Relaxed structures from a DFT study of the etch step (*Si)3SiH + H2O(g) + H2O(g) → (*Si)3Si(OH) + H2(g) + H2O(g) (H2O replacing H, with a second H2O as the proton's relay) on Si(111), with one H on each top Si atom

They can include metastable forms and reference structures, such as a clean host or a free molecule. Learned potentials proposed many of the starting structures, and made any amorphous part.

A slab (H22O2Si54), relaxed in r2SCAN+rVV10 with the first 27 atoms held:
78
Lattice="11.531 0 0 -5.7655 9.9861 0 0 0 25" pbc="T T F"
H 1.922 1.11 6
H 5.765 1.11 6
H 9.609 1.11 6
H 0 4.438 6
H 3.844 4.438 6
H 7.687 4.438 6
H -1.922 7.767 6
H 1.922 7.767 6
H 5.766 7.767 6
Si 1.922 1.11 7.496
Si 5.765 1.11 7.496
Si 9.609 1.11 7.496
Si 0 4.438 7.496
Si 3.844 4.438 7.496
Si 7.687 4.438 7.496
Si -1.922 7.767 7.496
Si 1.922 7.767 7.496
Si 5.766 7.767 7.496
Si 0 0 8.28
Si 3.844 0 8.28
Si 7.687 0 8.28
Si -1.922 3.329 8.28
Si 1.922 3.329 8.28
Si 5.766 3.329 8.28
Si -3.844 6.657 8.28
Si 0 6.657 8.28
Si 3.844 6.657 8.28
Si 0.001 0.005 10.629
Si 3.842 0.006 10.629
Si 7.687 0.001 10.628
Si -1.918 3.325 10.631
Si 1.923 3.328 10.637
Si 5.761 3.323 10.631
Si -3.842 6.655 10.617
Si 0.004 6.656 10.63
Si 3.841 6.656 10.63
Si 0.004 2.221 11.437
Si 3.841 2.22 11.443
Si 7.688 2.219 11.416
Si -1.922 5.547 11.4
Si 1.923 5.546 11.434
Si 5.77 5.547 11.397
Si -3.843 8.871 11.397
Si -0.002 8.878 11.409
Si 3.846 8.877 11.41
Si -1.921 5.546 13.743
Si 5.768 5.545 13.739
Si -3.843 8.873 13.737
Si 0.01 2.219 13.799
Si 3.837 2.218 13.807
Si 7.687 2.219 13.767
Si 1.926 5.538 13.797
Si -0.011 8.883 13.758
Si 3.853 8.881 13.76
Si 5.769 1.109 14.539
Si 9.608 1.111 14.532
Si -0.014 4.447 14.546
Si 3.866 4.446 14.548
Si 7.69 4.443 14.513
Si -1.928 7.761 14.511
Si 1.92 7.778 14.498
Si 5.773 7.759 14.508
Si 1.922 1.081 14.552
H 1.913 0.942 16.033
H 5.79 1.091 16.034
H 9.594 1.095 16.029
H -0.097 4.506 16.034
H 3.966 4.512 16.032
H 7.689 4.454 16.009
H -1.932 7.76 16.008
H 1.915 7.835 16.002
H 5.777 7.755 16.005
O 2.058 3.214 17.118
H 1.915 6.484 17.259
H 2.039 4.129 17.454
H 1.327 2.775 17.561
O 2.101 5.884 17.992
H 2.991 6.117 18.272

A slab (H22O2Si54), relaxed in r2SCAN+rVV10 with the first 27 atoms held:
78
Lattice="11.531 0 0 -5.7655 9.9861 0 0 0 25" pbc="T T F"
H 1.922 1.11 6
H 5.765 1.11 6
H 9.609 1.11 6
H 0 4.438 6
H 3.844 4.438 6
H 7.687 4.438 6
H -1.922 7.767 6
H 1.922 7.767 6
H 5.766 7.767 6
Si 1.922 1.11 7.496
Si 5.765 1.11 7.496
Si 9.609 1.11 7.496
Si 0 4.438 7.496
Si 3.844 4.438 7.496
Si 7.687 4.438 7.496
Si -1.922 7.767 7.496
Si 1.922 7.767 7.496
Si 5.766 7.767 7.496
Si 0 0 8.28
Si 3.844 0 8.28
Si 7.687 0 8.28
Si -1.922 3.329 8.28
Si 1.922 3.329 8.28
Si 5.766 3.329 8.28
Si -3.844 6.657 8.28
Si 0 6.657 8.28
Si 3.844 6.657 8.28
Si -0.001 0.005 10.631
Si 3.845 0.004 10.63
Si -1.916 3.327 10.629
Si 1.922 3.33 10.638
Si 5.763 3.327 10.63
Si -3.845 6.659 10.617
Si 0.005 6.653 10.63
Si 3.837 6.655 10.631
Si 1.923 9.985 10.628
Si 0.004 2.221 11.437
Si 3.843 2.22 11.436
Si 7.69 2.219 11.409
Si 1.922 5.544 11.444
Si -1.926 5.55 11.395
Si 5.767 5.55 11.397
Si -3.844 8.875 11.4
Si 0.001 8.874 11.41
Si 3.845 8.876 11.416
Si -1.923 5.548 13.735
Si 5.764 5.549 13.739
Si -3.844 8.876 13.742
Si 0.005 2.226 13.799
Si 3.838 2.226 13.799
Si 7.698 2.224 13.76
Si 1.919 5.541 13.809
Si 0.002 8.863 13.759
Si 3.845 8.874 13.767
Si 1.922 1.089 14.546
Si 5.777 1.1 14.499
Si 9.611 1.105 14.532
Si 7.686 4.447 14.507
Si -1.929 7.762 14.511
Si 1.925 7.769 14.54
Si 5.773 7.763 14.513
Si -0.024 4.451 14.551
Si 3.863 4.452 14.552
H 1.931 0.98 16.034
H 5.826 1.069 16.002
H 9.591 1.102 16.029
H -0.157 4.517 16.032
H 3.976 4.505 16.036
H 7.687 4.452 16.005
H -1.932 7.758 16.008
H 1.919 7.796 16.035
H 5.783 7.756 16.009
O 1.885 3.494 17.087
H 4.655 1.751 17.248
H 2.653 3 17.426
H 1.123 3.055 17.473
O 4.177 2.144 17.989
H 4.799 2.769 18.374

A slab (H22O2Si54), relaxed in r2SCAN+rVV10 with the first 27 atoms held:
78
Lattice="11.531 0 0 -5.7655 9.9861 0 0 0 25" pbc="T T F"
H 1.922 1.11 6
H 5.765 1.11 6
H 9.609 1.11 6
H 0 4.438 6
H 3.844 4.438 6
H 7.687 4.438 6
H -1.922 7.767 6
H 1.922 7.767 6
H 5.766 7.767 6
Si 1.922 1.11 7.496
Si 5.765 1.11 7.496
Si 9.609 1.11 7.496
Si 0 4.438 7.496
Si 3.844 4.438 7.496
Si 7.687 4.438 7.496
Si -1.922 7.767 7.496
Si 1.922 7.767 7.496
Si 5.766 7.767 7.496
Si 0 0 8.28
Si 3.844 0 8.28
Si 7.687 0 8.28
Si -1.922 3.329 8.28
Si 1.922 3.329 8.28
Si 5.766 3.329 8.28
Si -3.844 6.657 8.28
Si 0 6.657 8.28
Si 3.844 6.657 8.28
Si 3.843 0.004 10.63
Si 7.689 0.005 10.631
Si 1.925 3.327 10.631
Si 5.765 3.33 10.637
Si 9.604 3.326 10.629
Si 0.002 6.659 10.617
Si 3.851 6.656 10.631
Si 7.683 6.653 10.629
Si 5.765 9.985 10.628
Si -0.001 2.219 11.411
Si 3.846 2.22 11.435
Si 7.685 2.221 11.436
Si -1.916 5.55 11.396
Si 5.767 5.544 11.442
Si 1.921 5.55 11.399
Si -3.843 8.873 11.409
Si 0.001 8.875 11.4
Si 3.844 8.876 11.416
Si -1.919 5.548 13.737
Si 1.925 5.55 13.741
Si 0.001 8.876 13.742
Si -0.008 2.223 13.761
Si 3.851 2.225 13.798
Si 7.684 2.226 13.798
Si 5.771 5.541 13.806
Si -3.843 8.862 13.759
Si 3.845 8.874 13.767
Si 1.915 1.1 14.5
Si 5.767 1.09 14.546
Si 9.609 1.106 14.532
Si 0.003 4.447 14.508
Si 3.829 4.451 14.549
Si -1.912 7.761 14.511
Si 1.917 7.765 14.513
Si 5.765 7.768 14.539
Si 7.712 4.45 14.551
H 5.759 0.986 16.034
H 1.868 1.063 16.003
H 9.627 1.102 16.029
H 0.004 4.451 16.006
H 3.724 4.504 16.034
H 7.838 4.514 16.033
H -1.907 7.756 16.007
H 1.907 7.765 16.009
H 5.771 7.793 16.034
O 5.807 3.491 17.116
H 3.005 1.762 17.272
H 5.021 3.015 17.44
H 6.551 3.043 17.528
O 3.463 2.214 17.992
H 2.845 2.891 18.282

A slab (H22O2Si54), relaxed in r2SCAN+rVV10 with the first 27 atoms held:
78
Lattice="11.531 0 0 -5.7655 9.9861 0 0 0 25" pbc="T T F"
H 1.922 1.11 6
H 5.765 1.11 6
H 9.609 1.11 6
H 0 4.438 6
H 3.844 4.438 6
H 7.687 4.438 6
H -1.922 7.767 6
H 1.922 7.767 6
H 5.766 7.767 6
Si 1.922 1.11 7.496
Si 5.765 1.11 7.496
Si 9.609 1.11 7.496
Si 0 4.438 7.496
Si 3.844 4.438 7.496
Si 7.687 4.438 7.496
Si -1.922 7.767 7.496
Si 1.922 7.767 7.496
Si 5.766 7.767 7.496
Si 0 0 8.28
Si 3.844 0 8.28
Si 7.687 0 8.28
Si -1.922 3.329 8.28
Si 1.922 3.329 8.28
Si 5.766 3.329 8.28
Si -3.844 6.657 8.28
Si 0 6.657 8.28
Si 3.844 6.657 8.28
Si -0.001 0.005 10.631
Si 3.845 0.004 10.63
Si -1.916 3.326 10.629
Si 1.923 3.33 10.637
Si 5.763 3.326 10.63
Si -3.845 6.659 10.617
Si 0.005 6.653 10.63
Si 3.837 6.655 10.631
Si 1.923 9.985 10.629
Si 0.004 2.22 11.436
Si 3.843 2.22 11.435
Si 7.69 2.219 11.41
Si -1.926 5.55 11.396
Si 1.922 5.544 11.443
Si 5.768 5.55 11.398
Si -3.843 8.875 11.401
Si 0.001 8.873 11.41
Si 3.845 8.875 11.416
Si -1.923 5.548 13.737
Si 5.765 5.549 13.739
Si -3.843 8.876 13.744
Si 0.005 2.225 13.797
Si 3.839 2.225 13.798
Si 7.697 2.222 13.761
Si 1.919 5.54 13.807
Si 0.002 8.862 13.76
Si 3.845 8.873 13.767
Si 1.923 1.091 14.546
Si 5.776 1.1 14.5
Si 9.612 1.105 14.532
Si 7.686 4.446 14.508
Si 3.863 4.45 14.549
Si -1.928 7.761 14.512
Si 1.926 7.767 14.54
Si 5.773 7.763 14.514
Si -0.023 4.45 14.55
H 1.931 0.991 16.035
H 5.823 1.068 16.003
H 9.594 1.101 16.029
H -0.152 4.512 16.032
H 3.973 4.504 16.033
H 7.685 4.451 16.006
H -1.931 7.758 16.008
H 1.921 7.792 16.035
H 5.783 7.757 16.01
O 1.89 3.513 17.107
H 4.642 1.721 17.285
H 2.656 3.02 17.452
H 1.127 3.102 17.52
O 4.206 2.193 18.005
H 4.849 2.851 18.285

A slab (H18OSi54), relaxed in r2SCAN+rVV10 with the first 27 atoms held:
73
Lattice="11.531 0 0 -5.7655 9.9861 0 0 0 25" pbc="T T F"
H 1.922 1.11 6
H 5.765 1.11 6
H 9.609 1.11 6
H 0 4.438 6
H 3.844 4.438 6
H 7.687 4.438 6
H -1.922 7.767 6
H 1.922 7.767 6
H 5.766 7.767 6
Si 1.922 1.11 7.496
Si 5.765 1.11 7.496
Si 9.609 1.11 7.496
Si 0 4.438 7.496
Si 3.844 4.438 7.496
Si 7.687 4.438 7.496
Si -1.922 7.767 7.496
Si 1.922 7.767 7.496
Si 5.766 7.767 7.496
Si 0 0 8.28
Si 3.844 0 8.28
Si 7.687 0 8.28
Si -1.922 3.329 8.28
Si 1.922 3.329 8.28
Si 5.766 3.329 8.28
Si -3.844 6.657 8.28
Si 0 6.657 8.28
Si 3.844 6.657 8.28
Si 0.001 0 10.63
Si 3.844 0 10.63
Si 7.687 -0.001 10.63
Si -1.921 3.328 10.63
Si 1.921 3.328 10.629
Si 5.766 3.325 10.628
Si -3.842 6.658 10.629
Si 0.001 6.657 10.63
Si 3.841 6.658 10.628
Si 0.001 2.218 11.418
Si 3.843 2.22 11.416
Si 7.689 2.218 11.417
Si -1.92 5.547 11.418
Si 1.924 5.545 11.417
Si 5.764 5.546 11.404
Si -3.843 8.876 11.418
Si 0.001 8.876 11.418
Si 3.845 8.876 11.417
Si 0.003 2.219 13.769
Si 3.845 2.225 13.769
Si 7.687 2.216 13.768
Si -1.916 5.547 13.77
Si 1.929 5.544 13.769
Si 5.767 5.547 13.752
Si -3.84 8.879 13.77
Si 0.003 8.876 13.77
Si 3.843 8.876 13.769
Si 1.926 1.111 14.534
Si 5.765 1.109 14.531
Si 9.612 1.109 14.53
Si 0.006 4.437 14.533
Si 7.689 4.438 14.521
Si -1.919 7.766 14.531
Si 1.923 7.763 14.531
Si 5.768 7.765 14.521
Si 3.854 4.442 14.552
H 1.923 1.106 16.028
H 5.77 1.107 16.026
H 9.611 1.108 16.025
H -0.001 4.437 16.028
H 7.678 4.443 16.019
H -1.92 7.766 16.027
H 1.924 7.768 16.027
H 5.767 7.753 16.019
O 3.82 4.423 16.215
H 4.552 4.838 16.678

A slab (H18OSi54), relaxed in r2SCAN+rVV10 with the first 27 atoms held:
73
Lattice="11.531 0 0 -5.7655 9.9861 0 0 0 25" pbc="T T F"
H 1.922 1.11 6
H 5.765 1.11 6
H 9.609 1.11 6
H 0 4.438 6
H 3.844 4.438 6
H 7.687 4.438 6
H -1.922 7.767 6
H 1.922 7.767 6
H 5.766 7.767 6
Si 1.922 1.11 7.496
Si 5.765 1.11 7.496
Si 9.609 1.11 7.496
Si 0 4.438 7.496
Si 3.844 4.438 7.496
Si 7.687 4.438 7.496
Si -1.922 7.767 7.496
Si 1.922 7.767 7.496
Si 5.766 7.767 7.496
Si 0 0 8.28
Si 3.844 0 8.28
Si 7.687 0 8.28
Si -1.922 3.329 8.28
Si 1.922 3.329 8.28
Si 5.766 3.329 8.28
Si -3.844 6.657 8.28
Si 0 6.657 8.28
Si 3.844 6.657 8.28
Si 0.001 0 10.63
Si 3.844 0.001 10.632
Si 7.687 0 10.629
Si -1.922 3.328 10.63
Si 1.921 3.328 10.629
Si 5.766 3.328 10.629
Si -3.842 6.658 10.629
Si -0.001 6.658 10.629
Si 3.844 6.659 10.627
Si 0.001 2.219 11.418
Si 3.844 2.222 11.42
Si 7.688 2.218 11.418
Si -1.921 5.547 11.417
Si 1.924 5.547 11.41
Si 5.765 5.547 11.408
Si -3.843 8.876 11.418
Si 0.001 8.876 11.418
Si 3.844 8.877 11.414
Si 0.001 2.218 13.769
Si 3.844 2.213 13.775
Si 7.687 2.218 13.77
Si -1.921 5.544 13.769
Si 1.928 5.541 13.76
Si 5.762 5.54 13.758
Si -3.842 8.875 13.771
Si 0 8.876 13.77
Si 3.844 8.877 13.765
Si 1.92 1.107 14.537
Si 5.769 1.106 14.537
Si 9.61 1.109 14.53
Si 0.004 4.438 14.529
Si 3.846 4.427 14.547
Si 7.687 4.438 14.529
Si -1.92 7.763 14.531
Si 1.923 7.761 14.52
Si 5.765 7.76 14.52
H 1.915 1.101 16.031
H 5.775 1.099 16.031
H 9.61 1.107 16.026
H 0.003 4.44 16.025
H 7.686 4.442 16.025
H -1.919 7.764 16.027
H 1.93 7.759 16.018
H 5.758 7.754 16.018
O 3.848 4.327 16.207
H 3.886 5.153 16.697
